Relaxed structures from a DFT study of atomic I adsorbed on Si-terminated C54-TiSi2(111) precovered with 15.4 Si per nm²

They can include metastable forms and reference structures, such as a clean host or a free molecule. Learned potentials proposed many of the starting structures, and made any amorphous part.

A slab (ISi69Ti24), relaxed in rev-vdW-DF2 with the first 30 atoms held:
94
Lattice="11.8869 0 0 -3.2621 11.4608 0 0 0 25" pbc="T T F"
Si 0.07 2.651 6
Si 6.014 2.651 6
Si 2.945 6.471 6
Si 8.889 6.471 6
Si -0.123 10.292 6
Si 5.82 10.292 6
Si 3.042 1.896 6.934
Si 8.986 1.896 6.934
Si -0.026 5.716 6.934
Si 5.917 5.716 6.934
Si 2.849 9.536 6.934
Si 8.792 9.536 6.934
Ti 5.072 0.384 7.256
Ti 11.016 0.384 7.256
Ti 2.004 4.204 7.256
Ti 7.947 4.204 7.256
Ti -1.065 8.024 7.256
Ti 4.879 8.024 7.256
Ti -0.968 3.448 8.19
Ti 4.975 3.448 8.19
Ti 1.907 7.269 8.19
Ti 7.85 7.269 8.19
Ti -1.162 11.089 8.19
Ti 4.782 11.089 8.19
Si 1.062 1.936 8.512
Si 7.005 1.936 8.512
Si 3.937 5.757 8.512
Si 9.88 5.757 8.512
Si 0.868 9.577 8.512
Si 6.812 9.577 8.512
Si 3.994 1.196 9.421
Si 9.953 1.193 9.43
Si 0.943 5.021 9.426
Si 6.889 5.021 9.419
Si -2.124 8.839 9.414
Si 3.819 8.829 9.443
Si 8.853 3.438 9.684
Si 2.911 3.458 9.692
Si -0.167 7.263 9.709
Si 5.789 7.274 9.729
Si 2.714 11.08 9.696
Si 8.657 11.089 9.698
Si 0.001 2.676 10.649
Si 5.954 2.671 10.64
Si 8.788 6.478 10.649
Si -0.225 10.315 10.618
Si 5.718 10.293 10.637
Si 2.877 6.486 10.72
Ti 7.96 1.142 11.037
Ti 2.002 1.161 11.05
Ti -1.065 4.971 10.996
Ti 1.801 8.771 10.996
Ti 7.768 8.794 10.975
Ti 4.926 4.973 11.055
Ti 4.977 0.402 11.918
Ti 10.89 0.404 11.941
Ti 1.906 4.231 11.93
Ti 7.853 4.194 11.9
Ti -1.201 8.046 11.956
Ti 4.782 8.04 12.008
Si 3.903 2.709 12.058
Si 9.868 2.754 12.146
Si 6.814 6.541 12.16
Si 0.838 6.582 12.232
Si -2.245 10.388 12.16
Si 3.697 10.36 12.197
Si 0.703 9.718 13.045
Si 6.722 9.699 13.051
Si 6.907 2.062 13.16
Si 3.85 5.616 13.204
Si 9.813 5.846 13.173
Si 1.193 2.156 13.339
Si -0.247 4.293 13.416
Si 8.516 8.009 13.358
Si 2.889 0.443 13.476
Si 8.834 0.555 13.496
Si 5.89 4.36 13.538
Si 2.664 8.434 13.466
Si 4.84 1.49 14.448
Si 10.878 1.986 14.43
Si 8.392 11.081 14.434
Si 8.654 3.235 14.46
Si 2.721 3.684 14.456
Si 7.835 5.615 14.502
Si -0.546 7.292 14.519
Si -1.274 9.732 14.457
Si 2.505 10.753 14.453
Si 1.365 5.723 14.565
Si 5.569 8.601 14.816
Si 3.746 7.083 15.027
Si 4.7 10.747 15.277
Si 7.847 8.871 15.485
Si 4.844 3.611 15.605
I 8.282 0.376 17.485

A slab (ISi69Ti24), relaxed in rev-vdW-DF2 with the first 30 atoms held:
94
Lattice="11.8869 0 0 -3.2621 11.4608 0 0 0 25" pbc="T T F"
Si 0.07 2.651 6
Si 6.014 2.651 6
Si 2.945 6.471 6
Si 8.889 6.471 6
Si -0.123 10.292 6
Si 5.82 10.292 6
Si 3.042 1.896 6.934
Si 8.986 1.896 6.934
Si -0.026 5.716 6.934
Si 5.917 5.716 6.934
Si 2.849 9.536 6.934
Si 8.792 9.536 6.934
Ti 5.072 0.384 7.256
Ti 11.016 0.384 7.256
Ti 2.004 4.204 7.256
Ti 7.947 4.204 7.256
Ti -1.065 8.024 7.256
Ti 4.879 8.024 7.256
Ti -0.968 3.448 8.19
Ti 4.975 3.448 8.19
Ti 1.907 7.269 8.19
Ti 7.85 7.269 8.19
Ti -1.162 11.089 8.19
Ti 4.782 11.089 8.19
Si 1.062 1.936 8.512
Si 7.005 1.936 8.512
Si 3.937 5.757 8.512
Si 9.88 5.757 8.512
Si 0.868 9.577 8.512
Si 6.812 9.577 8.512
Si 3.984 1.199 9.418
Si 9.957 1.183 9.43
Si 0.939 5.021 9.415
Si 6.879 5.029 9.431
Si -2.108 8.827 9.421
Si 3.811 8.832 9.428
Si 8.836 3.435 9.685
Si 2.917 3.462 9.673
Si -0.146 7.265 9.723
Si 2.702 11.088 9.68
Si 8.664 11.075 9.693
Si 5.788 7.289 9.768
Si -0.021 2.652 10.637
Si 5.933 2.682 10.635
Si -0.213 10.312 10.637
Si 2.893 6.489 10.716
Si 8.786 6.467 10.655
Si 5.721 10.3 10.666
Ti 7.943 1.143 10.995
Ti 1.992 1.163 11.05
Ti -1.062 4.956 10.998
Ti 1.824 8.792 11.012
Ti 7.793 8.786 10.979
Ti 4.923 4.991 11.097
Ti 4.96 0.421 11.911
Ti 10.886 0.397 11.916
Ti 1.884 4.188 11.87
Ti 7.82 4.196 11.922
Si 3.888 2.708 12.045
Ti -1.157 8.036 11.973
Si 9.853 2.75 12.131
Si 0.888 6.522 12.146
Ti 4.746 8.055 12.095
Si 6.825 6.599 12.227
Si -2.242 10.372 12.16
Si 3.683 10.37 12.161
Si 6.91 2.046 13.131
Si 9.753 5.806 13.12
Si 6.825 9.673 13.083
Si 0.825 9.791 13.109
Si 3.687 5.549 13.231
Si 8.819 0.531 13.421
Si 1.226 2.206 13.365
Si -0.241 4.303 13.414
Si 8.634 8.004 13.398
Si 2.849 0.436 13.469
Si 5.842 4.365 13.551
Si 2.369 8.029 13.56
Si 0.171 7.383 14.334
Si 4.816 1.611 14.394
Si 10.866 1.911 14.371
Si 8.441 11.071 14.436
Si 8.674 3.173 14.464
Si -1.224 9.65 14.482
Si 4.466 10.224 14.522
Si 2.526 3.868 14.58
Si 7.876 5.542 14.559
Si 5.692 8.242 14.685
Si 2.218 10.818 14.733
Si 3.762 6.977 15.126
Si 0.701 5.258 15.349
Si 7.869 8.867 15.488
Si 4.726 3.667 15.604
I -0.527 4.665 17.424

A slab (ISi69Ti24), relaxed in rev-vdW-DF2 with the first 30 atoms held:
94
Lattice="11.8869 0 0 -3.2621 11.4608 0 0 0 25" pbc="T T F"
Si 0.07 2.651 6
Si 6.014 2.651 6
Si 2.945 6.471 6
Si 8.889 6.471 6
Si -0.123 10.292 6
Si 5.82 10.292 6
Si 3.042 1.896 6.934
Si 8.986 1.896 6.934
Si -0.026 5.716 6.934
Si 5.917 5.716 6.934
Si 2.849 9.536 6.934
Si 8.792 9.536 6.934
Ti 5.072 0.384 7.256
Ti 11.016 0.384 7.256
Ti 2.004 4.204 7.256
Ti 7.947 4.204 7.256
Ti -1.065 8.024 7.256
Ti 4.879 8.024 7.256
Ti -0.968 3.448 8.19
Ti 4.975 3.448 8.19
Ti 1.907 7.269 8.19
Ti 7.85 7.269 8.19
Ti -1.162 11.089 8.19
Ti 4.782 11.089 8.19
Si 1.062 1.936 8.512
Si 7.005 1.936 8.512
Si 3.937 5.757 8.512
Si 9.88 5.757 8.512
Si 0.868 9.577 8.512
Si 6.812 9.577 8.512
Si 3.989 1.203 9.421
Si 9.958 1.183 9.432
Si 0.939 5.017 9.419
Si 6.89 5.028 9.417
Si -2.114 8.838 9.417
Si 3.801 8.829 9.441
Si 8.844 3.43 9.677
Si 2.912 3.453 9.686
Si -0.159 7.268 9.708
Si 5.78 7.288 9.738
Si 2.719 11.087 9.675
Si 8.659 11.085 9.701
Si -0.009 2.665 10.644
Si 5.941 2.676 10.635
Si 8.787 6.472 10.646
Si -0.204 10.315 10.648
Si 2.867 6.48 10.716
Si 5.707 10.298 10.686
Ti 2.005 1.168 11.049
Ti 7.957 1.155 11.003
Ti -1.08 4.958 10.976
Ti 4.926 4.981 11.041
Ti 7.782 8.789 10.972
Ti 1.818 8.793 11.079
Ti 4.962 0.428 11.857
Ti 1.888 4.214 11.911
Ti 7.836 4.179 11.898
Ti -1.187 8.044 11.944
Ti 10.893 0.402 11.962
Si 3.903 2.732 12.062
Si 9.864 2.754 12.149
Ti 4.772 8.031 12.072
Si -2.229 10.374 12.144
Si 0.812 6.548 12.211
Si 6.815 6.539 12.152
Si 3.695 10.369 12.196
Si 6.839 1.985 13.143
Si 6.807 9.691 13.084
Si 3.83 5.582 13.189
Si 9.801 5.815 13.163
Si 1.173 2.152 13.347
Si 8.546 7.975 13.338
Si 0.971 9.846 13.284
Si 2.941 0.492 13.436
Si -0.253 4.294 13.41
Si 2.512 8.008 13.45
Si 8.799 0.557 13.468
Si 5.87 4.32 13.534
Si 8.635 3.236 14.414
Si 2.694 3.704 14.447
Si -1.222 9.732 14.357
Si 10.877 1.932 14.453
Si 7.803 5.613 14.479
Si -0.621 7.308 14.522
Si 8.475 11.033 14.474
Si 4.909 1.365 14.553
Si 1.321 5.77 14.584
Si 4.378 10.287 14.568
Si 5.68 8.379 14.74
Si 3.801 6.978 15.106
Si 2.162 10.591 15.246
Si 7.911 8.825 15.48
Si 4.817 3.558 15.581
I 1.63 9.493 17.433

A slab (Si69Ti24), relaxed in rev-vdW-DF2 with the first 30 atoms held:
93
Lattice="11.8869 0 0 -3.2621 11.4608 0 0 0 25" pbc="T T F"
Si 0.07 2.651 6
Si 6.014 2.651 6
Si 2.945 6.471 6
Si 8.889 6.471 6
Si -0.123 10.292 6
Si 5.82 10.292 6
Si 3.042 1.896 6.934
Si 8.986 1.896 6.934
Si -0.026 5.716 6.934
Si 5.917 5.716 6.934
Si 2.849 9.536 6.934
Si 8.792 9.536 6.934
Ti 5.072 0.384 7.256
Ti 11.016 0.384 7.256
Ti 2.004 4.204 7.256
Ti 7.947 4.204 7.256
Ti -1.065 8.024 7.256
Ti 4.879 8.024 7.256
Ti -0.968 3.448 8.19
Ti 4.975 3.448 8.19
Ti 1.907 7.269 8.19
Ti 7.85 7.269 8.19
Ti -1.162 11.089 8.19
Ti 4.782 11.089 8.19
Si 1.062 1.936 8.512
Si 7.005 1.936 8.512
Si 3.937 5.757 8.512
Si 9.88 5.757 8.512
Si 0.868 9.577 8.512
Si 6.812 9.577 8.512
Si 3.995 1.197 9.422
Si 9.956 1.199 9.43
Si 0.942 5.019 9.428
Si 6.89 5.022 9.421
Si -2.127 8.837 9.418
Si 3.815 8.83 9.434
Si 8.857 3.439 9.69
Si 2.91 3.455 9.688
Si -0.162 7.267 9.712
Si 5.784 7.274 9.729
Si 2.714 11.082 9.684
Si 8.657 11.09 9.706
Si 5.964 2.668 10.639
Si -0.226 10.312 10.619
Si 5.728 10.296 10.627
Si 0.002 2.674 10.662
Si 2.878 6.493 10.721
Si 8.789 6.477 10.651
Ti 7.971 1.139 11.04
Ti -1.063 4.968 11.009
Ti 4.925 4.97 11.047
Ti 1.816 8.779 11.002
Ti 7.76 8.793 10.98
Ti 2.006 1.155 11.058
Ti 4.977 0.402 11.902
Ti 10.865 0.401 11.949
Ti 1.924 4.234 11.926
Ti 7.856 4.2 11.904
Si 3.906 2.702 12.045
Ti -1.206 8.046 11.96
Ti 4.745 8.041 11.997
Si 3.706 10.364 12.117
Si 9.854 2.734 12.171
Si 6.799 6.545 12.154
Si 0.837 6.579 12.215
Si -2.258 10.392 12.17
Si 0.673 9.688 13.026
Si 6.875 2.072 13.136
Si 6.691 9.679 13.057
Si 3.875 5.681 13.186
Si 9.831 5.848 13.194
Si 1.235 2.162 13.361
Si -0.21 4.29 13.412
Si 8.499 8 13.372
Si 2.912 0.406 13.483
Si 5.879 4.372 13.546
Si 8.738 0.455 13.584
Si 2.689 8.629 13.608
Si 10.887 2.022 14.416
Si 8.355 11.121 14.405
Si 4.848 1.409 14.466
Si 8.612 3.213 14.455
Si 2.768 3.699 14.457
Si 7.83 5.615 14.493
Si 1.418 5.722 14.547
Si -0.511 7.28 14.527
Si -1.282 9.69 14.455
Si 2.865 10.879 14.477
Si 5.46 8.928 14.914
Si 3.857 7.168 14.991
Si 7.797 8.94 15.455
Si 4.883 3.549 15.603
Si 4.861 11.121 15.754
